Relaxed structures: Sr3Fe on amorphous ZrO2

The learned potential PET-MAD made the oxide and the electrode by melting and quenching. DFT then relaxed the atoms toward forces of 0.1 eV/Å.

A periodic stack of oxide and electrode (Fe7O84Sr20Zr42), relaxed in r2SCAN:
153
Lattice="10.5 0 0 0 10.5 0 0 0 24.5513" pbc="T T T"
O 8.466 1.217 0.016
O 6.578 5.751 0.182
Zr 3.057 2.907 0.268
Zr 0.911 6.34 0.348
Zr 3.639 9.74 0.281
Zr 9.127 9.68 0.813
O 7.863 8.048 0.991
Zr 6.553 1.435 1.06
Zr 9.818 2.752 1.064
O 4.96 3.137 1.256
O 0.178 4.663 1.297
O 0.058 8.072 1.253
O 7.747 3.198 1.535
O 4.91 8.587 1.522
O 10.486 0.735 1.595
O 3.347 0.925 1.61
O 4.568 5.899 1.838
Zr 6.467 4.781 1.906
O 7.489 10.326 1.956
O 2.271 3.096 2.232
O 2.372 9.124 2.235
O 1.834 6.378 2.318
Zr 1.68 0.519 2.723
Zr 3.662 7.497 2.819
Zr 6.815 8.435 2.822
O 5.671 1.317 2.98
O 7.325 6.272 3.002
O 10.13 2.968 3.185
Zr 0.556 7.93 3.245
Zr 4.088 2.718 3.272
Zr 1.057 4.533 3.327
O 5.652 4.104 3.711
O 9.04 8.425 3.705
O 10.358 6.14 4.023
O 5.102 7.901 4.117
O 0.663 9.872 4.078
O 8.566 0.973 4.286
O 2.776 1.295 4.31
O 2.963 4.392 4.278
O 2.324 7.643 4.559
Zr 6.586 0.85 4.694
Zr 8.383 6.514 4.668
O 8.18 4.442 5.096
Zr 9.404 2.709 5.151
O 4.902 2.29 5.273
O 0.657 3.84 5.393
Zr 9.529 9.923 5.392
Zr 6.205 3.884 5.616
Zr 6.112 8.457 5.838
Zr 3.514 0.939 6.187
O 7.372 2.277 6.214
Zr 2.585 4.26 6.24
O 5.32 10.432 6.221
O 10.109 1.159 6.375
O 0.039 8.356 6.408
O 7.215 6.733 6.462
Zr 2.176 7.886 6.493
O 4.65 4.619 6.642
O 7.867 9.544 6.599
O 4.204 7.805 6.968
O 2.434 9.944 7.02
O 2.56 2.461 7.145
O 1.986 5.901 7.275
Sr 8.821 7.83 8.128
Sr 7.058 0.903 8.269
Sr 5.282 6.068 8.346
Sr 0.946 1.047 8.428
Sr 3.997 9.289 8.994
Sr 1.434 5.332 9.646
Fe 4.295 1.534 9.921
Fe 5.388 0.335 11.086
Fe 6.778 9.245 11.089
Sr 10.118 8.616 11.804
Sr 7.411 6.164 11.941
Sr 4.748 3.345 12.167
Sr 2.411 0.698 12.411
Sr 8.112 1.34 12.371
Sr 3.92 7.63 12.366
Fe 6.783 8.945 13.224
Fe 5.414 10.488 13.177
Sr 0.338 4.295 13.571
Fe 4.342 9.575 14.61
Fe 5.774 8.029 14.802
Sr 8.899 7.861 15.457
Sr 6.883 4.517 15.783
Sr 3.412 5.474 15.945
Sr 6.457 0.312 16.089
Sr 2.184 8.671 16.241
Sr 3.182 1.74 16.308
O 4.813 3.819 17.01
O 10.418 8.319 17.269
O 4.092 7.178 17.486
Sr 9.88 1.192 17.62
O 7.657 6 17.79
Zr 6.146 7.548 17.821
O 1.923 10.464 17.865
O 1.821 5.481 17.991
O 4.859 1.207 18.302
O 6.728 9.507 18.256
O 7.55 2.247 18.447
Zr 0.094 6.618 18.382
O 10.144 3.352 18.53
O 2.675 2.514 18.81
Zr 4.679 3.353 18.942
Zr 8.305 4.239 19.108
Zr 3.15 6.832 19.33
Zr 0.767 9.089 19.303
Zr 3.227 0.378 19.442
Zr 6.636 0.69 19.438
Zr 1.36 4.004 19.432
O 9.418 10.143 19.468
O 6.295 4.546 19.675
O 5.274 7.408 19.693
O 3.479 4.703 20.038
O 9.712 5.513 20
O 2.789 8.878 20.055
O 5.07 10.312 20.619
O 5.382 2.374 20.669
O 8.352 3.481 21.094
O 2.691 1.046 21.221
O 7.504 0.639 21.309
O 0.342 8.77 21.32
Zr 8.942 9.595 21.395
O 1.024 3.879 21.463
O 7.349 8.334 21.533
Zr 5.267 8.366 21.466
O 3.512 6.975 21.601
Zr 6.301 4.242 21.72
O 9.989 0.875 22.132
Zr 2.781 4.962 22.103
Zr 9.718 5.065 22.194
O 7.698 5.676 22.188
Zr 2.064 8.283 22.335
Zr 4.697 1.227 22.364
Zr 8.371 2.023 22.639
O 3.487 3.073 22.69
O 4.875 5.204 22.679
O 1.179 6.299 22.729
O 3.874 9.459 22.67
Zr 1.38 1.157 22.788
O 6.406 2.597 23.043
O 5.665 7.755 23.405
O 9.397 3.553 23.535
O 8.888 9.119 23.469
Zr 7.702 7.306 23.639
O 1.475 9.835 23.632
O 3.244 1.086 23.815
O 9.539 6.304 23.849
O 5.527 0.38 24.239
O 2.771 5.001 24.324
O 1.082 2.422 24.35
Zr 4.565 6.352 24.392
O 2.841 7.668 24.384

A periodic stack of oxide and electrode (Fe7O84Sr20Zr42), relaxed in r2SCAN:
153
Lattice="10.5 0 0 0 10.5 0 0 0 24.9776" pbc="T T T"
Zr 6.92 5.351 0.099
Zr 2.166 3.026 0.266
O 5.819 9.557 0.264
Zr 7.143 0.784 0.379
O 3.069 1.141 0.554
Zr 9.4 3.062 0.607
O 0.614 4.455 0.711
O 3.028 6.245 1.122
Zr 9.201 8.638 1.23
O 0.224 7.055 1.279
O 0.417 1.959 1.445
O 8.655 4.933 1.502
Zr 2.111 8.242 1.631
O 7.821 2.463 1.686
O 3.448 3.346 1.815
O 5.929 4.859 1.85
O 0.493 9.522 1.927
O 5.713 1.03 2.002
O 8.534 10.473 2.186
Zr 3.851 1.365 2.547
O 3.307 9.735 2.487
Zr 0.05 5.48 2.615
O 8.188 7.638 2.561
Zr 3.918 5.301 2.761
Zr 0.029 0.704 3.011
Zr 7.414 4.092 3.059
O 2.626 7.396 3.442
O 1.813 4.944 3.491
O 5.101 6.85 3.485
O 6.085 9.362 3.55
Zr 7.137 0.612 3.743
O 1.842 1.734 3.767
O 9.471 4.232 3.842
O 6.346 2.669 3.938
Zr 4.275 8.679 4.087
O 9.038 1.527 4.181
O 10.379 6.758 4.235
Zr 7.161 7.658 4.295
O 3.959 3.894 4.399
O 4.221 0.726 4.546
O 7.349 5.531 4.535
O 0.518 10.03 4.778
O 8.154 9.47 4.882
Zr 1.927 3.449 5.052
Zr 1.718 6.887 5.255
Zr 2.285 0.459 5.556
Zr 9.194 5.393 5.582
O 2.881 8.947 5.589
Zr 5.176 2.596 5.665
O 5.6 7.944 5.786
O 6.93 1.234 5.868
O 0.57 2.059 6.042
O 0.773 4.963 5.99
Zr 9.769 8.98 6.035
O 8.486 7.265 6.07
Zr 9.074 1.858 6.184
O 3.149 2.427 6.373
O 3.095 6.169 6.511
O 8.671 3.772 6.702
O 0.702 7.702 6.807
O 5.641 4.097 6.853
Zr 5.108 6.17 6.904
O 9.246 0.025 7.257
Sr 6.614 9.634 7.29
Sr 2.923 8.628 8.128
Sr 1.28 5.504 8.308
Sr 7.146 4.079 8.809
Sr 3.609 2.06 8.861
Fe 5.289 6.909 9.092
Sr 0.032 0.445 9.372
Fe 4.262 5.286 10.041
Fe 4.762 8.627 10.644
Sr 7.788 7.32 10.938
Sr 6.645 0.768 11.083
Fe 4.953 3.665 11.189
Fe 3.71 10.38 11.209
Fe 4.803 6.661 11.482
Sr 1.934 3.963 11.688
Sr 1.95 7.696 11.812
Fe 4.138 1.868 11.978
Sr 8.427 3.667 13.025
Sr 1.363 0.712 13.364
Sr 5.075 9.119 13.542
Sr 4.864 4.976 13.981
Sr 8.356 7.873 15.345
Sr 1.296 4.257 15.822
Sr 2.323 8.358 16.133
Sr 4.768 1.323 16.358
Sr 8.894 0.979 17.152
O 8.001 8.664 17.693
O 4.181 9.727 17.79
O 0.865 4.796 18.039
Sr 5.686 5.493 18.176
O 5.641 2.713 18.397
O 1.437 8.13 18.472
O 8.707 2.991 18.644
Zr 9.781 8.29 18.584
Zr 6.158 9.221 18.599
Zr 2.229 6.109 18.921
O 3.55 4.625 18.954
O 9.82 10.284 19.017
O 9.148 6.248 19.119
Zr 10.018 4.315 19.429
Zr 2.908 9.45 19.429
Zr 3.888 2.735 19.458
O 7.088 0.217 19.608
O 3.646 7.413 19.646
O 2.688 1.035 19.67
O 6.381 7.456 19.668
Zr 7.093 2.893 19.963
O 4.793 9.585 20.392
O 5.996 4.494 20.58
O 1.172 5.815 20.638
O 9.442 8.347 20.701
O 0.481 3.103 20.818
Zr 8.933 10.409 20.852
O 5.313 2.11 20.977
O 8.559 4.362 20.997
Zr 8.203 6.485 20.996
O 1.538 9.598 21.024
Zr 4.868 7.568 21.332
O 3.032 3.075 21.389
O 7.883 1.77 21.463
Zr 1.767 1.187 21.57
Zr 5.888 0.303 21.787
O 10.265 0.872 21.972
Zr 0.886 7.86 22.14
Zr 1.615 4.402 22.194
O 4.28 5.745 22.205
O 6.724 7.014 22.238
O 7.507 9.648 22.161
Zr 4.895 3.85 22.34
O 9.637 6.468 22.348
O 2.954 7.773 22.378
Zr 9.462 2.876 22.512
O 3.277 0.595 22.704
O 5.12 9.054 22.835
O 0.984 2.702 23.451
O 1.487 6.039 23.458
O 5.777 1.073 23.711
O 6.184 4.049 23.783
O 3.241 4.157 23.887
O 0.196 8.275 23.868
Zr 6.865 8.401 23.864
O 8.882 4.379 24.01
Zr 3.494 6.548 24.066
O 8.614 1.804 24.237
Zr 10.119 6.062 24.316
Zr 4.077 10.264 24.374
O 5.521 6.753 24.599
O 8.261 9.659 24.733
O 8.213 7.038 24.8
O 3.067 8.533 24.876

A periodic stack of oxide and electrode (Fe7O84Sr20Zr42), relaxed in r2SCAN:
153
Lattice="10.5 0 0 0 10.5 0 0 0 24.7109" pbc="T T T"
O 2.524 2.298 0.102
Zr 3.592 4.264 0.158
Zr 7.257 9.7 0.198
O 5.341 5.441 0.293
Zr 7.119 2.387 0.392
O 9.081 3.46 0.352
O 1.222 8.308 0.666
O 0.46 1.027 0.969
O 2.578 5.781 1.065
O 9.222 9.115 1.071
O 8.149 0.824 1.266
Zr 5.637 7.056 1.518
O 3.013 0.058 1.566
O 5.516 0.908 1.577
O 7.899 5.81 1.591
O 10.486 5.994 1.745
O 0.814 3.539 1.781
O 4.077 8.302 1.881
O 6.63 8.85 2.032
O 7.03 3.326 2.25
O 3.589 3.547 2.213
Zr 9.127 7.415 2.235
Zr 2.087 1.902 2.269
Zr 9.174 4.107 2.305
Zr 1.91 8.941 2.466
Zr 9.61 0.288 2.614
Zr 1.752 5.161 2.909
Zr 4.886 9.852 2.947
Zr 5.313 2.671 3.171
O 1.216 0.337 3.36
O 9.508 2.313 3.356
O 5.627 6.525 3.389
O 1.932 7.132 3.374
O 10.356 8.765 3.4
O 3.941 1.168 3.709
O 8.294 6.793 3.965
O 10.318 4.788 4.052
O 3.214 9.236 4.22
O 1.912 2.755 4.283
O 8.666 10.315 4.417
O 6.623 1.884 4.649
O 4.957 3.821 4.746
O 6.009 9.42 4.695
O 2.634 5.301 4.797
Zr 6.348 7.317 5.032
Zr 2.358 0.496 5.196
Zr 0.012 2.881 5.166
Zr 2.567 7.337 5.35
Zr 9.119 5.901 5.608
Zr 9.996 9.127 5.612
Zr 7.207 0.256 5.748
O 0.361 0.987 5.823
O 0.29 7.099 5.789
Zr 3.157 3.733 6.012
O 4.516 7.258 5.962
Zr 6.572 3.525 6.051
O 8.79 3.749 6.061
O 6.939 5.62 6.14
O 8.316 7.899 6.166
O 1.653 9.244 6.246
O 3.283 1.646 6.541
O 1.144 3.725 6.71
O 8.799 10.225 7.034
O 6.954 1.83 7.204
O 4.918 3.836 7.299
Sr 4.978 6.136 8.072
Sr 9.233 1.73 8.208
Sr 4.832 1.709 8.487
Sr 0.964 5.194 8.576
Sr 8.278 8.385 8.564
Sr 2.12 9.167 8.627
Sr 5.571 9.39 11.37
Sr 0.102 7.918 12.023
Sr 4.097 4.109 12.144
Sr 1.954 0.888 12.726
Sr 8.141 1.809 12.73
Sr 7.527 5.903 13.39
Fe 4.98 1.07 13.712
Sr 3.796 7.851 14.284
Fe 3.559 2.55 14.777
Fe 5.968 2.523 14.902
Fe 5.214 4.448 14.855
Sr 1.174 4.985 15.281
Fe 4.037 0.261 15.396
Sr 7.029 9.96 15.691
Sr 0.433 8.555 16.214
Fe 3.895 4.043 16.327
Fe 4.768 1.998 16.564
Sr 8.088 3.899 16.71
Sr 1.38 1.598 16.866
Sr 5.752 6.511 17.353
O 1.065 6.468 17.49
Zr 3.991 9.976 17.774
O 3.595 4.975 17.941
O 1.797 9.89 17.933
O 3.85 7.893 17.993
O 6.46 9.361 18.193
O 4.712 1.471 18.472
O 6.468 4.294 18.475
O 9.612 8.403 18.456
Zr 2.63 6.605 18.78
Sr 7.205 1.272 18.878
Zr 4.566 3.516 18.999
Zr 10.067 6.43 19
O 9.121 4.543 19.163
Zr 0.35 9.866 19.374
O 1.138 1.45 19.541
Zr 7.644 8.431 19.524
O 6.088 6.833 19.949
Zr 10.403 3.095 19.966
O 1.357 7.868 19.999
O 0.965 4.958 20.123
Zr 7.425 5.251 20.095
O 8.777 10.177 20.113
O 3.539 5.703 20.433
O 3.301 2.936 20.636
O 8.904 6.904 20.727
O 3.444 10.024 20.745
O 8.806 2.309 20.799
O 5.781 4.089 20.807
O 6.324 1.155 21.147
O 0.804 10.133 21.303
Zr 2.297 1.168 21.358
O 6.93 8.986 21.492
Zr 2.225 4.56 21.743
Zr 5.006 6.249 21.721
Zr 8.348 0.648 21.95
Zr 2.09 8.497 21.903
O 1.042 2.797 21.978
Zr 5.175 9.92 21.956
O 4.226 8.029 22.094
O 6.978 5.986 22.235
Zr 5.543 2.775 22.328
O 4.113 1.239 22.579
O 2.171 6.511 22.629
Zr 8.534 7.478 22.724
O 4.113 4.484 22.782
O 0.31 8.116 22.989
O 9.89 1.214 23.298
O 7.164 3.493 23.263
O 8.722 9.504 23.337
O 2.19 10.182 23.375
O 6.984 0.892 23.574
O 1.549 4.442 23.83
O 9.566 5.969 23.792
O 5.193 9.675 24.019
Zr 7.591 5.338 24.248
Zr 0.173 9.874 24.214
Zr 0.435 2.672 24.305
Zr 0.967 6.485 24.372
O 5.065 2.655 24.514
O 7.129 7.59 24.47
Zr 4.012 0.743 24.65

A periodic stack of oxide and electrode (Fe7O84Sr20Zr42), relaxed in r2SCAN:
153
Lattice="10.5 0 0 0 10.5 0 0 0 24.5637" pbc="T T T"
Zr 6.905 9.162 0.05
Zr 3.215 9.896 0.015
O 5.678 4.396 0.115
Zr 7.4 5.755 0.132
O 8.288 3.588 0.306
O 7.692 0.538 0.354
Zr 6.532 2.458 0.397
Zr 3.899 6.14 0.462
O 1.91 6.493 0.632
O 10.121 1.847 1.094
O 7.998 7.735 1.129
O 3.726 8.225 1.056
O 0.25 4.33 1.367
O 10.09 9.691 1.408
O 2.37 0.296 1.569
O 4.98 1.959 1.747
O 3.204 4.588 1.749
O 10.381 7.09 1.908
O 5.868 9.476 1.883
O 7.779 5.138 2.155
O 5.229 6.444 2.151
O 7.395 2.3 2.429
Zr 9.1 3.45 2.369
Zr 0.68 0.692 2.53
Zr 1.282 5.734 2.493
Zr 3.728 3.042 2.91
Zr 9.214 8.436 2.894
Zr 6.381 0.579 2.985
Zr 4.476 8.142 2.967
O 2.03 2.134 3.536
O 8.117 10.221 3.54
Zr 6.526 5.634 3.607
O 2.622 7.59 3.561
O 9.942 2.041 3.74
O 10.107 4.726 3.81
O 0.191 9.738 4.034
O 5.004 4.22 4.105
O 7.868 7.251 4.113
O 2.253 4.732 4.205
O 5.425 9.521 4.34
O 5.193 1.616 4.435
O 5.241 6.916 4.761
Zr 0.788 3.308 4.988
O 7.494 4.574 5.066
Zr 1.347 8.257 5.239
Zr 9.198 0.559 5.267
Zr 3.693 5.487 5.443
Zr 9.25 5.993 5.398
Zr 6.712 8.282 5.748
O 2.662 9.987 5.75
Zr 4.501 0.137 5.829
Zr 6.132 3.07 5.754
O 7.776 1.898 5.934
O 0.14 1.764 6.228
O 8.176 9.553 6.165
O 2.649 6.957 6.259
O 10.314 4.535 6.401
O 10.459 7.321 6.415
O 5.055 4.613 6.8
O 7.665 6.89 6.84
O 5.443 9.258 7.016
O 5.003 1.621 7.12
Sr 1.547 0.526 7.652
Sr 9.14 2.883 7.867
Sr 1.295 5.867 7.868
Sr 9.207 8.534 8.15
Sr 3.933 3.236 8.521
Sr 6.422 5.861 8.612
Sr 5.722 10.43 9.165
Sr 0.029 5.202 11.126
Sr 1.005 1.04 11.633
Sr 7.919 2.3 12.075
Sr 3.042 7.731 12.203
Sr 3.833 3.027 12.566
Sr 9.012 8.58 12.593
Sr 6.585 5.757 13.061
Fe 0.549 3.595 13.427
Fe 2.005 5.101 13.69
Fe 9.629 5.073 13.927
Fe 0.59 6.507 13.992
Fe 1.722 2.838 14.955
Fe 0.869 4.78 15.644
Sr 1.483 10.04 15.815
Sr 9.185 2.559 15.867
Sr 5.565 8.97 16.012
Sr 4.87 2.037 16.297
Sr 3.707 5.405 16.27
Sr 9.033 6.858 16.344
Fe 1.606 2.762 17.086
O 7.241 2.331 17.398
O 5.356 0.183 17.928
O 5.272 7.446 17.863
O 0.171 10.076 17.87
O 10.27 3.038 18.015
O 4.884 3.76 18.026
O 2.698 1.465 18.072
Zr 0.687 4.914 18.148
O 7.573 5.797 18.156
O 0.024 6.971 18.239
O 2.713 8.759 18.161
Zr 7.29 0.707 18.677
Zr 6.834 3.839 18.745
O 2.772 5.497 18.723
Zr 0.54 1.385 18.953
Zr 0.691 8.6 19.072
Zr 3.252 3.325 19.202
Zr 3.723 7.252 19.163
Zr 6.892 7.272 19.232
O 7.748 9.111 19.246
Zr 3.687 10.49 19.182
O 9.095 1.062 19.747
O 8.325 4.222 20.155
O 1.777 10.232 20.173
O 1.468 2.525 20.391
O 5.287 6.511 20.427
O 4.48 8.987 20.419
O 3.989 1.492 20.532
O 5.998 3.45 20.63
O 2.183 7.486 20.56
O 6.698 0.585 20.721
O 0.277 5.382 20.693
O 10.275 8.897 20.926
O 7.918 7.252 21.049
O 3.328 4.184 21.136
Zr 7.972 2.337 21.163
Zr 8.347 9.472 21.317
Zr 8.908 5.464 21.612
Zr 1.891 5.669 21.741
Zr 1.766 9.072 21.927
Zr 5.171 0.777 22.178
Zr 2.292 2.324 22.192
Zr 5.161 7.634 22.194
O 8.856 0.678 22.337
Zr 5.225 4.16 22.339
O 9.249 3.553 22.39
O 6.449 9.25 22.472
O 2.92 0.316 22.629
O 6.986 5.271 22.633
O 0.994 7.163 22.796
O 6.582 2.233 22.887
O 4.02 5.856 22.941
O 3.501 8.409 22.95
O 4.16 2.537 23.053
O 1.525 4.148 23.1
O 0.663 1.716 23.352
O 8.902 8.905 23.534
O 9.3 5.96 23.803
O 1.024 9.474 23.859
O 5.082 0.061 24.147
Zr 9.751 0.305 24.141
Zr 10.354 3.482 24.071
O 5.914 7.253 24.141
Zr 10.445 7.63 24.474

A periodic stack of oxide and electrode (Fe7O84Sr20Zr42), relaxed in r2SCAN:
153
Lattice="10.5 0 0 0 10.5 0 0 0 24.5588" pbc="T T T"
Zr 1.536 2.688 0.024
Zr 1.72 8.218 0.19
Zr 9.372 0.343 0.428
O 2.73 4.321 0.511
Zr 9.273 5.677 0.483
Zr 6.867 3.281 0.556
O 0.541 6.66 0.805
O 2.863 1.499 1.036
O 0.273 4.076 1.063
O 5.375 9.908 1.058
O 3.235 6.823 1.163
O 5.968 7.427 1.407
O 0.314 1.467 1.472
O 2.595 9.346 1.526
O 8.166 1.776 1.614
O 5.544 1.93 1.584
O 5.426 4.582 1.566
O 8.18 9.595 1.655
O 8.093 4.507 1.855
Zr 1.761 5.38 2.087
O 8.705 6.917 2.144
Zr 4.289 8.351 2.354
Zr 6.687 0.358 2.527
Zr 9.738 2.964 2.698
Zr 6.844 6.069 2.701
Zr 1.966 0.523 2.762
Zr 4.919 3.295 3.283
O 3.146 4.408 3.263
O 0.1 4.766 3.436
Zr 8.972 8.523 3.453
O 0.344 9.802 3.53
O 5.647 9.439 3.628
O 3.508 1.654 3.684
O 1.961 6.727 3.731
O 0.903 2.153 3.776
O 4.783 6.926 3.797
O 3.123 9.455 3.792
O 6.026 1.614 4.115
O 6.373 4.589 4.076
O 7.403 7.259 4.347
O 8.181 10.219 4.27
O 8.913 2.243 4.421
O 10.132 7.661 4.866
Zr 4.315 0.16 5.087
Zr 3.51 5.774 5.051
Zr 1.661 8.663 5.058
Zr 10.389 0.789 5.213
Zr 2.394 2.666 5.248
Zr 0.304 5.763 5.17
O 4.248 3.821 5.353
Zr 5.878 8.12 5.558
Zr 7.391 1.332 5.665
O 1.806 4.542 5.777
Zr 7.312 5.265 5.862
O 1.971 6.955 6.217
O 6.066 10.202 6.177
O 9.28 5.116 6.301
O 5.119 6.333 6.387
O 0.499 9.658 6.42
O 3.688 1.54 6.495
O 0.858 2.034 6.512
O 7.153 3.171 6.508
O 8.918 0.833 6.856
Sr 4.996 3.269 7.643
Sr 9.477 3.12 7.819
Sr 9.098 9.089 7.774
Sr 2.12 0.373 7.91
Sr 2.352 6.779 8.553
Sr 6.201 6.673 8.95
Sr 5.81 0.096 11.053
Sr 2.891 3.049 11.351
Sr 10.335 5.632 11.599
Sr 6.689 3.817 12.03
Sr 1.293 9.686 11.997
Sr 4.012 7.216 12.681
Fe 3.798 0.019 13.392
Sr 7.975 8.197 13.383
Sr 9.789 1.732 13.689
Fe 4.784 2.071 13.651
Fe 5.599 9.684 13.932
Fe 6.537 1.051 13.962
Fe 2.613 1.715 13.984
Fe 2.808 9.465 14.793
Sr 2.055 4.089 15.293
Fe 1.722 0.696 15.529
Sr 6.832 3.526 16.004
Sr 4.597 0.658 16.331
Sr 4.936 7.45 16.47
Sr 1.045 7.869 16.509
Sr 8.437 10.48 17.006
O 0.906 5.387 17.722
Zr 1.463 1.322 18.044
O 6.932 1.679 17.975
O 4.681 4.938 18.117
O 9.753 7.628 18.145
O 8.139 4.482 18.173
O 2.953 7.336 18.236
O 9.848 1.601 18.32
O 6.433 7.082 18.292
O 5.389 9.612 18.338
Zr 2.715 5.211 18.639
O 1.184 9.721 18.579
O 3.497 0.747 18.728
O 2.296 3.171 18.909
Zr 9.712 5.731 18.896
Zr 3.287 9.169 19.061
Zr 6.384 5.258 19.197
Zr 8.528 2.669 19.29
Zr 5.417 1.338 19.388
O 8.427 9.487 19.572
Zr 6.549 8.509 19.669
Zr 10.381 8.758 19.742
O 6.392 3.195 19.886
O 9.906 4.034 20.211
O 8.099 6.415 20.167
O 0.337 6.866 20.418
O 4.628 8.279 20.439
O 6.358 0.158 20.617
O 2.416 5.12 20.624
O 1.278 1.456 20.814
O 4.359 2.317 20.938
O 2.286 9.265 20.959
Zr 2.494 3.003 21.127
O 5.773 5.619 21.074
O 8.656 1.731 21.161
O 10.066 9.656 21.61
Zr 8.097 10.291 21.649
O 7.732 4.144 21.771
O 7.179 8.329 21.838
Zr 5.677 3.632 21.964
Zr 1.091 5.866 21.996
Zr 7.564 6.193 22.173
Zr 1.262 0.164 22.322
Zr 9.494 3.297 22.306
Zr 3.89 8.503 22.288
O 1.073 3.842 22.601
O 3.92 4.374 22.705
O 9.684 5.662 22.789
O 2.7 1.746 23.046
O 2.297 7.112 23.002
O 5.186 9.86 23.084
O 10.415 1.538 23.405
O 5.045 7.281 23.479
O 2.705 9.703 23.512
O 5.778 2.203 23.553
O 6.279 4.846 23.722
O 7.869 10.308 23.667
O 8.668 3.587 24.128
O 7.934 7.039 24.075
Zr 4.395 0.88 24.315
Zr 6.557 8.595 24.261
Zr 4.373 5.455 24.395
O 0.187 9.464 24.407

A periodic stack of oxide and electrode (Fe7O84Sr20Zr42), relaxed in r2SCAN:
153
Lattice="10.5 0 0 0 10.5 0 0 0 25.2028" pbc="T T T"
O 9.819 8.441 0.113
O 10.489 5.355 0.221
Zr 3.615 0.008 0.3
Zr 6.636 8.607 0.272
Zr 7.514 1.908 0.455
Zr 3.136 3.337 0.505
O 5.326 6.967 0.658
O 6.865 4.067 0.867
O 1.213 2.838 1.009
O 6.858 10.468 1.018
O 1.643 0.031 1.247
O 9.186 2.954 1.268
Zr 10.146 6.863 1.318
O 4.06 1.736 1.586
O 4.112 9.151 1.645
O 3.262 5.054 1.656
O 1.536 7.613 1.733
Zr 3.566 7.225 1.781
O 9.72 0.315 2.11
O 7.592 8.318 2.293
O 8.738 5.762 2.401
O 7.162 1.893 2.605
Zr 0.178 2.287 2.672
Zr 7.634 4 2.765
Zr 0.884 9.617 2.88
Zr 7.808 10.264 2.896
O 5.309 3.6 3.527
O 10.08 8.028 3.46
Zr 5.076 1.508 3.613
O 1.881 3.162 3.563
O 4.213 6.795 3.573
Zr 3.417 4.717 3.763
O 5.991 10.253 3.824
O 9.39 3.375 3.948
Zr 8.147 7.008 3.964
O 0.802 0.834 4.097
O 2.11 8.81 4.234
O 7.034 5.288 4.276
O 1.874 5.631 4.709
O 3.523 0.752 4.769
O 8.466 10.263 4.862
Zr 0.867 7.233 5.179
O 6.799 7.898 5.284
Zr 2.129 2.206 5.354
O 9.479 6.248 5.359
O 6.108 1.858 5.461
Zr 4.827 7.181 5.495
O 3.717 3.483 5.678
Zr 5.791 4.045 5.655
Zr 9.594 3.898 5.959
Zr 2.734 9.638 6.006
Zr 6.595 10.208 5.971
O 2.881 7.49 6.319
O 4.739 9.231 6.437
O 0.645 8.876 6.452
Zr 9.749 10.497 6.47
O 1.066 3.528 6.563
O 7.729 4.171 6.668
O 1.687 0.745 6.827
O 9.462 2.051 6.764
O 5.361 5.783 6.83
Sr 2.748 5.189 7.245
Sr 7.784 6.649 7.381
O 6.568 0.25 7.934
Fe 8.21 9.833 8.268
Sr 7.489 2.373 8.38
Sr 0.892 2.144 8.69
Sr 0.616 8.37 8.88
Sr 5.197 9.26 9.155
Fe 8.145 8.435 9.798
Sr 4.93 5.149 10.805
Sr 9.309 5.796 10.969
Sr 9.066 0.127 11.46
Sr 4.459 1.246 12.386
Sr 2.411 7.496 12.822
Sr 1.123 3.232 12.998
Sr 6.757 7.988 13.271
Fe 3.896 4.193 13.432
Sr 7.178 3.753 13.758
Fe 4.855 5.859 14.132
Fe 4.312 3.033 15.027
Fe 5.389 4.832 15.789
Sr 2.454 5.322 16.118
Sr 6.024 0.751 16.484
Sr 9.477 7.361 16.857
Sr 1.846 1.613 17.106
Fe 4.599 3.491 17.159
O 1.092 6.266 17.944
Sr 5.22 7.504 17.889
O 10.473 2.869 17.968
Sr 7.439 3.92 18.161
O 7.661 8.029 18.405
O 9.041 5.753 18.559
O 3.103 8.468 18.614
O 5.472 10.22 18.797
O 7.505 1.307 18.884
O 5.282 3.197 18.924
O 0.842 0.329 19.132
Zr 0.227 4.581 19.055
O 3.372 1.432 19.157
Zr 9.499 1.579 19.34
O 4.113 5.856 19.555
Zr 2.25 6.799 19.56
Zr 7.385 9.646 19.561
Zr 3.384 3.548 19.84
Zr 2.769 10.077 19.782
Zr 5.509 1.468 19.956
Zr 8.124 6.746 20.095
O 9.162 3.548 20.168
O 6.892 5.152 20.344
O 1.338 8.465 20.49
O 0.571 5.862 20.592
O 6.216 7.745 20.639
Zr 10.32 9.892 20.828
O 8.802 8.522 20.977
O 1.612 3.288 21.089
O 9.329 1.175 21.448
Zr 5.212 5.897 21.352
O 6.545 10.416 21.357
O 3.773 9.226 21.521
O 1.706 0.191 21.629
O 4.101 1.756 21.595
O 6.78 2.431 21.616
O 4.018 4.298 21.752
O 2.872 6.708 21.793
Zr 8.291 4.061 21.97
O 8.526 6.177 22.08
Zr 1.499 5.198 22.32
Zr 5.535 8.889 22.408
Zr 1.936 8.508 22.518
Zr 2.118 1.917 22.554
Zr 7.861 0.859 22.795
O 10.169 4.333 22.78
O 6.433 4.634 22.877
Zr 5.156 2.883 22.984
O 10.345 9.416 22.983
O 0.657 6.976 23.147
O 5.399 6.976 23.103
Zr 9.13 7.697 23.295
O 7.483 9.132 23.495
O 8.426 2.911 23.788
O 0.63 1.573 23.889
O 1.943 3.876 23.897
O 6.264 1.55 24.081
O 3.509 1.786 24.158
O 2.22 9.596 24.223
O 5.031 9.455 24.346
O 4.617 4.174 24.57
O 8.813 0.624 24.656
Zr 10.353 3.475 24.652
Zr 6.194 5.506 24.735
O 7.801 6.873 24.794
Zr 0.192 10.317 24.872
